Relaxed surfaces of Co5Ga (C2/m)

Miller indices refer to the conventional cell with roughly a = 7.9 Å, b = 3.6 Å, c = 5.0 Å, beta = 108.0°. A slab's termination, or an adsorbate's site, needn't be the most stable one. Unless it was free, the lattice is the bulk crystal's, which may come from another functional.

A (20-1) slab (15 Co and 3 Ga atoms, net moment 26.1 μB), relaxed in r2SCAN with the first 6 atoms held:
18
Lattice="3.5595 0 0 1.7798 5.3311 0 0 0 22.9626" pbc="T T F"
Co 0 0 10.589
Co 1.78 1.754 10.58
Co 3.56 3.577 10.597
Ga 3.56 1.777 12.374
Co 1.78 3.6 12.366
Co 3.56 5.285 12.382
Co 3.56 0.014 7.072
Co 1.78 1.765 7.067
Co 3.56 3.555 7.069
Co 1.78 0.05 8.79
Co 3.56 1.729 8.803
Ga 1.78 3.556 8.808
Co 1.78 5.307 14.137
Co 1.78 1.784 14.183
Co 3.56 3.565 14.165
Co 3.56 1.781 15.862
Co 1.78 3.546 15.876
Ga 3.56 5.32 16.023

A (11-4) slab (45 Co and 9 Ga atoms, net moment 78 μB), relaxed in r2SCAN:
54
Lattice="4.3675 0 0 1.4608 13.2356 0 0 0 24.9135" pbc="T T F"
Co 4.229 11.253 7.277
Co 2.069 10.221 7.637
Ga 3.655 2.329 7.801
Co 4.26 9.022 7.95
Co 1.43 1.139 8.271
Co 2.143 7.866 8.259
Ga 2.19 5.396 8.64
Co 4.365 6.683 8.638
Co 5.049 13.213 8.585
Co 2.824 12.114 8.96
Co 4.369 4.264 9.241
Co 5.056 10.973 9.409
Co 2.187 3.081 9.653
Co 2.86 9.744 9.813
Co 4.408 1.903 10.103
Ga 5.076 8.554 10.205
Co 2.228 0.738 10.489
Co 2.919 7.305 10.512
Co 0.769 6.106 10.855
Co 1.449 12.789 10.92
Co 2.972 4.935 11.157
Ga 3.609 11.594 11.382
Co 0.808 3.77 11.543
Co 1.415 10.394 11.797
Co 2.947 2.571 11.978
Co 3.606 9.175 12.161
Ga 0.758 1.37 12.457
Co 1.488 7.988 12.457
Co 3.738 6.801 12.752
Co 2.936 0.169 12.936
Co 1.562 5.582 13.116
Co 2.169 12.206 13.371
Ga 3.735 4.382 13.531
Co 4.372 11.041 13.757
Co 1.527 3.188 13.993
Co 2.207 9.87 14.059
Co 3.655 2.002 14.425
Co 4.425 8.671 14.402
Ga 2.268 7.422 14.708
Co 1.476 0.838 14.81
Co 4.484 6.232 15.1
Co 5.157 12.895 15.26
Co 2.289 5.003 15.504
Co 2.975 11.712 15.672
Co 4.52 3.862 15.954
Co 2.295 2.763 16.329
Co 2.979 9.293 16.275
Ga 5.154 10.58 16.274
Co 4.454 1.602 16.642
Co 5.202 8.11 16.654
Co 3.084 6.954 16.964
Ga 2.228 0.412 17.113
Co 0.908 5.755 17.276
Co 3.115 4.723 17.636

A (111) slab (50 Co and 10 Ga atoms, net moment 87.3 μB), relaxed in r2SCAN:
60
Lattice="7.5703 0 0 -2.5056 7.1169 0 0 0 26.6282" pbc="T T F"
Co -1.636 4.783 7.233
Co 5.036 7.056 7.318
Co 6.722 2.335 7.353
Ga 0.672 4.199 8.049
Ga 5.236 0.442 8.066
Co 4.613 2.915 8.337
Co -0.403 6.517 8.317
Co 1.301 1.735 8.399
Co 3.838 5.228 8.367
Co 3.363 1.164 9.509
Co 2.533 3.534 9.513
Co 5.898 4.715 9.539
Co 1.703 5.886 9.545
Co 7.547 0.012 9.566
Co -0.81 2.333 9.622
Co 5.467 0.547 10.805
Co 1.282 1.81 10.789
Ga 4.622 2.947 10.814
Co 0.445 4.101 10.803
Co 3.791 5.373 10.768
Ga -0.41 6.502 10.807
Co 2.518 3.571 12.03
Co 1.695 5.929 12.039
Co 7.557 0.017 12.052
Co 3.382 1.159 12.058
Co 6.729 2.375 12.078
Co 5.905 4.726 12.082
Co 5.469 0.632 13.272
Ga 1.264 1.785 13.314
Co 0.429 4.191 13.274
Ga 3.796 5.343 13.314
Co 4.629 2.937 13.356
Co -0.407 6.495 13.354
Co 1.687 5.96 14.546
Co 3.369 1.194 14.55
Co 6.716 2.41 14.57
Co 2.541 3.552 14.576
Co -1.673 4.757 14.589
Co -2.496 7.115 14.598
Ga 5.476 0.622 15.815
Co 1.246 1.759 15.839
Co 4.63 3.022 15.824
Ga 0.432 4.184 15.821
Co -0.423 6.585 15.825
Co 3.801 5.313 15.86
Co 3.337 1.236 17.006
Co -0.005 0.035 17.115
Co -0.835 2.405 17.119
Co 2.55 3.557 17.062
Co -1.681 4.8 17.084
Co 1.694 5.971 17.089
Co 1.226 1.834 18.229
Co 5.484 0.654 18.291
Co 0.425 4.169 18.312
Co 3.754 5.458 18.261
Ga 4.861 3.127 18.562
Ga -0.65 6.487 18.579
Co 3.375 1.234 19.275
Co 2.556 3.63 19.31
Co 1.657 5.903 19.395

A (11-1) slab (40 Co and 8 Ga atoms, net moment 70.6 μB), relaxed in r2SCAN:
48
Lattice="4.3675 0 0 -1.478 10.8629 0 0 0 25.4442" pbc="T T F"
Co 4.208 0.345 7.272
Co 2.097 1.25 7.674
Co -0.715 6.597 7.722
Co -0.026 2.484 8.105
Co 1.43 7.719 8.108
Ga 2.186 3.705 8.152
Ga -0.741 8.995 8.207
Co 0.029 4.699 8.902
Co 1.431 10.071 8.863
Co 0.777 0.385 9.439
Co 2.161 5.849 9.392
Co 2.946 1.563 9.879
Co -0.049 7.015 9.922
Co 0.76 2.672 10.357
Co 2.142 8.111 10.364
Co 2.921 3.852 10.771
Co -0.042 9.282 10.808
Ga 0.73 5.035 11.296
Ga 2.15 10.461 11.287
Co 1.473 0.798 11.778
Co 2.905 6.225 11.765
Co 3.689 1.988 12.233
Co 0.753 7.403 12.254
Co 1.481 3.11 12.718
Co 2.897 8.53 12.726
Co 3.625 4.238 13.19
Co 0.689 9.652 13.212
Co 1.473 5.416 13.679
Co -1.463 10.843 13.667
Ga -0.72 6.605 14.148
Ga 2.228 1.179 14.157
Co 0.053 2.358 14.636
Co 1.457 7.789 14.673
Co 2.236 3.529 15.08
Co -0.75 8.969 15.087
Co 0.06 4.626 15.522
Co 1.431 10.078 15.565
Co 0.711 0.392 16.005
Co 2.217 5.792 16.052
Co -0.018 6.942 16.542
Co 2.947 1.569 16.581
Ga 0.751 2.646 17.237
Co 2.948 3.921 17.336
Ga 2.192 7.935 17.292
Co 0.036 9.156 17.339
Co 0.726 5.043 17.722
Co 2.281 10.391 17.771
Co 1.648 0.433 18.172

A (010) slab (30 Co and 6 Ga atoms, net moment 52.6 μB), relaxed in r2SCAN:
36
Lattice="5.0371 0 0 2.5531 7.5573 0 0 0 22.9188" pbc="T T F"
Ga 2.519 0 6.914
Co 0 0 7.057
Co 2.504 2.506 7.054
Co 5.045 2.521 7.076
Co 2.546 5.036 7.076
Co 5.086 5.052 7.054
Co 3.797 1.246 8.779
Co 1.24 1.28 8.792
Co 1.277 3.779 8.787
Ga 3.795 3.779 8.801
Co 3.794 6.312 8.779
Co 6.35 6.277 8.792
Co 0 0 10.57
Ga 2.519 0 10.572
Co 2.506 2.529 10.565
Co 5.077 2.475 10.57
Co 5.084 5.029 10.565
Co 2.513 5.082 10.57
Co 1.236 1.304 12.349
Co 1.277 3.779 12.349
Ga 3.795 3.779 12.347
Co 6.354 6.254 12.349
Co 3.807 1.25 12.354
Co 3.783 6.307 12.354
Co 0 0 14.132
Ga 2.519 0 14.118
Co 2.517 2.533 14.14
Co 5.074 2.498 14.127
Co 5.073 5.024 14.14
Co 2.517 5.059 14.127
Co 1.269 1.257 15.843
Co 6.321 6.3 15.843
Co 3.81 1.273 15.865
Co 1.277 3.779 15.862
Co 3.78 6.284 15.865
Ga 3.795 3.779 16.005

A (110) slab (20 Co and 4 Ga atoms, net moment 34.9 μB), relaxed in r2SCAN with the first 8 atoms held:
24
Lattice="4.3675 0 0 -1.4723 4.8172 0 0 0 25.8439" pbc="T T F"
Co 0.707 0.176 11.287
Co -0.001 2.645 11.308
Co 2.913 0.843 12.373
Co 2.204 3.311 12.393
Ga 0.73 1.522 13.45
Co -0.006 3.931 13.45
Co 2.916 2.201 14.528
Co 2.152 4.55 14.507
Ga 3.579 2.399 7.002
Co 4.349 0.002 7.179
Co 2.159 0.634 8.075
Co 1.425 3.07 8.05
Co 0.017 1.304 9.175
Co -0.698 3.751 9.183
Ga 2.188 1.971 10.226
Co 1.444 4.37 10.211
Co 1.453 0.396 15.607
Co 0.756 2.869 15.633
Ga 3.628 1.071 16.632
Co 2.902 3.475 16.661
Co 1.477 1.745 17.834
Co 0.699 4.138 17.753
Co -0.695 2.401 18.672
Co 2.871 4.79 18.684

A (11-1) slab (20 Co and 4 Ga atoms, net moment 35.3 μB), relaxed in r2SCAN with the first 10 atoms held:
24
Lattice="4.3675 0 0 1.4447 5.4314 0 0 0 24.9602" pbc="T T F"
Co 5.074 2.678 10.35
Co 2.913 3.858 10.829
Ga 5.098 5.044 11.294
Co 1.471 0.799 11.759
Co 3.677 1.979 12.238
Co 1.467 3.104 12.722
Co 3.624 4.23 13.206
Co 1.462 5.41 13.685
Ga 2.203 1.165 14.15
Co 4.388 2.351 14.615
Co 4.228 0.278 7.227
Co 2.107 1.167 7.64
Co 4.33 2.409 8.064
Ga 2.175 3.565 8.238
Co 4.348 4.675 8.878
Co 0.743 0.395 9.423
Co 2.9 1.584 9.877
Co 2.206 3.531 15.071
Co 4.397 4.63 15.526
Co 0.753 0.37 16.075
Co 2.883 1.543 16.552
Ga 0.708 2.522 17.296
Co 2.886 3.836 17.306
Co 5.055 4.955 17.69

A (31-4) slab (45 Co and 9 Ga atoms, net moment 78.7 μB), relaxed in r2SCAN with the first 20 atoms held:
54
Lattice="6.6645 0 0 0.9573 8.6624 0 0 0 24.5436" pbc="T T F"
Co 2.379 0.446 10.531
Co 2.876 4.832 10.492
Co 3.824 2.506 10.922
Co 4.321 6.892 10.884
Co 4.778 0.227 11.294
Ga 5.256 4.558 11.294
Co 6.191 2.224 11.704
Co 6.688 6.61 11.666
Co 0.512 0.008 12.057
Co 0.972 4.284 12.096
Co 1.926 2.005 12.468
Ga 2.405 6.336 12.468
Co 3.837 8.388 12.839
Co 3.34 4.002 12.878
Co 4.325 1.785 13.231
Co 4.785 6.062 13.269
Co 5.739 3.782 13.641
Ga 6.217 8.114 13.641
Co 6.692 1.503 14.013
Co 7.153 5.779 14.051
Co 5.37 3.87 7.215
Co 6.446 1.636 7.554
Co 6.768 5.767 7.608
Ga 1.517 7.89 7.608
Co 0.995 3.6 7.894
Co 2.459 5.61 8.239
Co 1.948 1.238 8.251
Co 3.372 3.349 8.565
Co 3.812 7.598 8.634
Ga 4.31 0.971 8.751
Co 4.778 5.378 8.915
Co 5.689 3.011 9.334
Co 6.199 7.366 9.353
Co 6.64 0.692 9.747
Co 7.199 5.149 9.767
Ga 1.433 2.768 10.149
Co 1.929 7.126 10.09
Co 1.441 3.573 14.374
Co 1.943 7.852 14.43
Ga 2.453 1.265 14.748
Co 2.877 5.553 14.809
Co 3.887 3.294 15.23
Co 4.292 7.562 15.174
Co 5.286 5.338 15.588
Co 4.807 0.966 15.688
Co 6.719 7.353 15.99
Ga 6.15 3.045 16.213
Co 0.509 0.731 16.263
Co 0.985 5.132 16.299
Co 1.942 2.831 16.641
Co 2.419 7.132 16.656
Co 2.81 0.452 16.987
Ga 3.353 4.847 17.185
Co 4.822 6.987 17.348

A (31-1) slab (50 Co and 10 Ga atoms, net moment 87.6 μB), relaxed in r2SCAN:
60
Lattice="6.1679 0 0 2.0799 10.4708 0 0 0 24.5105" pbc="T T F"
Co 6.164 0.049 7.322
Co 1.954 3.797 7.569
Co 6.159 9.081 7.569
Ga 3.982 1.16 7.767
Co 6.174 2.431 7.85
Ga 2.009 6.308 7.881
Co 4.135 7.698 7.878
Co 4.167 10.104 8.41
Co 6.211 4.85 8.496
Co 4.1 3.452 8.766
Co 2.084 8.63 8.772
Co 2.075 1.988 9.061
Co 6.193 7.236 9.067
Co 4.13 5.801 9.399
Co 6.181 0.538 9.543
Co 2.106 4.437 9.801
Co 6.225 9.676 9.827
Ga 6.183 3.012 10.194
Ga 4.139 8.26 10.211
Co 4.092 1.623 10.478
Co 2.035 6.839 10.501
Co 6.12 5.492 10.845
Co 2.032 0.247 10.852
Co 4.108 4.027 11.191
Co 2.077 9.234 11.226
Co 2.079 2.567 11.568
Co 6.207 7.817 11.551
Co 6.181 1.18 11.92
Co 4.109 6.41 11.874
Ga 2.038 5.019 12.247
Ga 6.189 10.277 12.264
Co 6.134 3.645 12.591
Co 4.118 8.886 12.636
Co 4.068 2.258 12.943
Co 2.021 7.479 12.959
Co 2.04 0.797 13.319
Co 6.15 6.062 13.285
Co 4.116 4.578 13.659
Co 2.107 9.804 13.666
Co 2.056 3.202 14.033
Co 6.192 8.457 14.01
Ga 6.132 1.813 14.317
Ga 4.088 7.035 14.299
Co 4.041 0.388 14.709
Co 2.002 5.62 14.684
Co 6.135 4.287 14.968
Co 4.097 9.495 15.112
Co 4.072 2.837 15.449
Co 2.034 8.059 15.443
Co 2.047 1.373 15.744
Co 6.143 6.665 15.738
Co 8.184 10.446 16.014
Co 4.06 5.191 16.101
Co 4.093 7.598 16.632
Ga 6.218 8.988 16.63
Co 6.141 2.394 16.66
Ga 2.165 3.665 16.743
Co 4.193 1.028 16.942
Co 2.068 6.215 16.942
Co 6.151 4.776 17.189

A (100) slab (15 Co and 3 Ga atoms, net moment 26 μB), relaxed in r2SCAN with the first 6 atoms held:
18
Lattice="3.5595 0 0 0 5.0371 0 0 0 24.1069" pbc="T T F"
Co 1.78 1.238 10.838
Co 1.78 3.806 10.789
Co 0 0.038 12.02
Co 0 2.508 12.069
Co 1.78 1.277 13.318
Ga 1.78 3.795 13.318
Co 0 0.145 7.145
Co 0 2.585 7.223
Co 1.78 1.256 8.229
Co 1.78 3.841 8.229
Co 0 0 9.525
Ga 0 2.518 9.591
Co 0 0.071 14.544
Co 0 2.512 14.554
Co 1.78 1.391 15.764
Co 1.78 3.909 15.881
Co 0 2.725 16.877
Ga 0 0.221 17.105

A (511) slab (45 Co and 9 Ga atoms, net moment 78.7 μB), relaxed in r2SCAN with the first 20 atoms held:
54
Lattice="6.1679 0 0 2.0749 8.8512 0 0 0 24.9408" pbc="T T F"
Co 4.082 1.55 10.485
Co 6.173 7.886 10.733
Co 6.189 5.372 10.981
Co 6.18 2.869 11.162
Ga 6.155 0.349 11.354
Co 2.038 6.681 11.545
Co 2.028 4.179 11.726
Co 2.044 1.664 11.974
Co 4.135 8 12.222
Co 4.125 5.498 12.403
Ga 4.101 2.978 12.595
Co 4.076 0.459 12.786
Co 6.142 6.807 12.967
Co 6.158 4.293 13.215
Co 6.174 1.778 13.463
Co 2.071 8.126 13.644
Ga 2.047 5.607 13.836
Co 2.022 3.087 14.027
Co 2.013 0.585 14.208
Co 4.103 6.921 14.456
Co 2.202 8.817 7.287
Co 2.229 6.369 7.444
Ga 2.229 1.329 7.457
Co 2.304 3.849 7.587
Co 4.175 7.707 7.936
Co 4.148 5.169 8.138
Co 4.157 2.611 8.327
Co 4.167 0.086 8.52
Co 6.229 6.49 8.621
Ga 6.201 3.94 8.696
Co 6.199 1.456 9.071
Co 2.033 7.752 9.322
Co 2.023 5.243 9.498
Co 2.07 2.729 9.73
Co 2.094 0.267 9.922
Ga 4.133 6.579 10.14
Co 4.105 4.044 10.313
Co 4.119 4.412 14.678
Co 4.104 1.913 14.885
Ga 6.156 8.23 15.019
Co 6.103 5.697 15.251
Co 6.144 3.224 15.441
Co 6.187 0.697 15.709
Co 2.065 7.008 15.923
Co 1.988 4.572 16.153
Ga 2 2.018 16.493
Co 4.066 8.319 16.509
Co 4.05 5.886 16.61
Co 3.99 3.4 16.815
Co 4.066 0.748 17.043
Co 6.165 7.099 17.187
Co 5.829 2.156 17.572
Ga 5.983 4.67 17.613
Co 8.079 8.438 17.755

A (201) slab (40 Co and 8 Ga atoms, net moment 70.1 μB), relaxed in r2SCAN:
48
Lattice="3.5595 0 0 0 14.7161 0 0 0 24.3671" pbc="T T F"
Co 0 0.196 7.118
Co 1.78 1.781 7.623
Co 0 9.046 7.633
Co 0 3.494 8.005
Co 1.78 10.772 7.977
Ga 0 12.539 8.186
Ga 1.78 5.234 8.28
Co 1.78 14.265 8.639
Co 0 6.923 8.697
Co 1.78 8.59 9.074
Co 0 1.34 9.171
Co 0 10.398 9.581
Co 1.78 3.08 9.657
Co 1.78 12.133 10.048
Co 0 4.805 10.126
Co 0 13.821 10.444
Co 1.78 6.489 10.534
Ga 1.78 0.85 10.856
Ga 0 8.225 10.882
Co 0 2.646 11.332
Co 1.78 9.972 11.288
Co 0 11.685 11.682
Co 1.78 4.363 11.754
Co 1.78 13.411 12.146
Co 0 6.09 12.222
Co 0 0.422 12.613
Co 1.78 7.816 12.685
Co 1.78 2.14 13.035
Co 0 9.53 13.079
Ga 0 3.935 13.511
Ga 1.78 11.276 13.485
Co 0 13.012 13.833
Co 1.78 5.68 13.923
Co 1.78 14.696 14.241
Co 0 7.369 14.319
Co 0 1.705 14.71
Co 1.78 9.104 14.786
Co 1.78 3.445 15.196
Co 0 10.912 15.293
Co 0 5.237 15.728
Co 1.78 12.579 15.67
Ga 0 14.268 16.087
Ga 1.78 6.962 16.181
Co 1.78 1.292 16.362
Co 0 8.729 16.391
Co 0 3.004 16.744
Co 1.78 10.455 16.734
Co 1.78 4.589 17.249

A (311) slab (60 Co and 12 Ga atoms, net moment 104.5 μB), relaxed in r2SCAN:
72
Lattice="7.5703 0 0 0.8418 10.3393 0 0 0 24.4071" pbc="T T F"
Ga 5.525 1.05 7.099
Co 7.687 2.297 7.46
Co 4.35 7.427 7.492
Co 2.179 3.714 7.804
Co 6.395 8.877 7.802
Co 4.158 5.134 7.987
Co 8.39 10.282 7.961
Co 2.119 1.365 8.241
Co 6.315 6.522 8.274
Co 4.227 2.675 8.473
Co 0.851 7.857 8.537
Ga 6.334 4.07 8.566
Ga 2.955 9.233 8.563
Co 4.205 0.223 9.006
Co 0.885 5.411 8.998
Co 2.897 6.744 9.282
Co 6.31 1.614 9.405
Co 0.809 3.01 9.619
Co 5.012 8.18 9.607
Co 2.923 4.373 9.909
Co 7.129 9.559 9.91
Co 0.828 0.546 10.172
Co 5.009 5.716 10.182
Ga 2.948 1.909 10.479
Ga 7.146 7.078 10.504
Co 5.073 3.265 10.769
Co 1.719 8.427 10.758
Co 7.122 4.608 11.063
Co 3.766 9.77 11.078
Co 5.018 0.814 11.325
Co 1.671 5.989 11.316
Co 7.131 2.211 11.602
Co 3.76 7.364 11.584
Co 1.64 3.553 11.912
Co 5.853 8.727 11.906
Ga 3.768 4.9 12.21
Ga 7.986 10.078 12.197
Co 1.703 1.085 12.496
Co 5.902 6.25 12.502
Co 3.781 2.428 12.805
Co 7.995 7.613 12.823
Co 5.894 3.824 13.082
Co 2.513 8.988 13.091
Co 3.791 0.03 13.344
Co 7.988 5.208 13.329
Co 5.839 1.373 13.638
Co 2.465 6.55 13.649
Ga 0.395 2.729 13.928
Ga 4.608 7.899 13.903
Co 2.515 4.092 14.235
Co 6.745 9.261 14.225
Co 0.42 0.265 14.498
Co 4.625 5.419 14.498
Co 2.533 1.628 14.788
Co 6.743 6.798 14.8
Co 4.602 3.024 15.002
Co 1.288 8.233 15.125
Co 6.708 4.415 15.401
Co 3.299 9.567 15.409
Ga 4.579 0.568 15.841
Ga 1.229 5.744 15.844
Co 6.686 1.963 15.934
Co 3.333 7.12 15.87
Co 5.44 8.455 16.133
Co 1.223 3.273 16.166
Co 3.364 4.695 16.446
Co 7.596 9.844 16.42
Co 1.163 0.924 16.603
Co 5.359 6.1 16.606
Co 3.226 2.341 16.947
Co 7.405 7.55 16.915
Ga 5.387 3.588 17.308
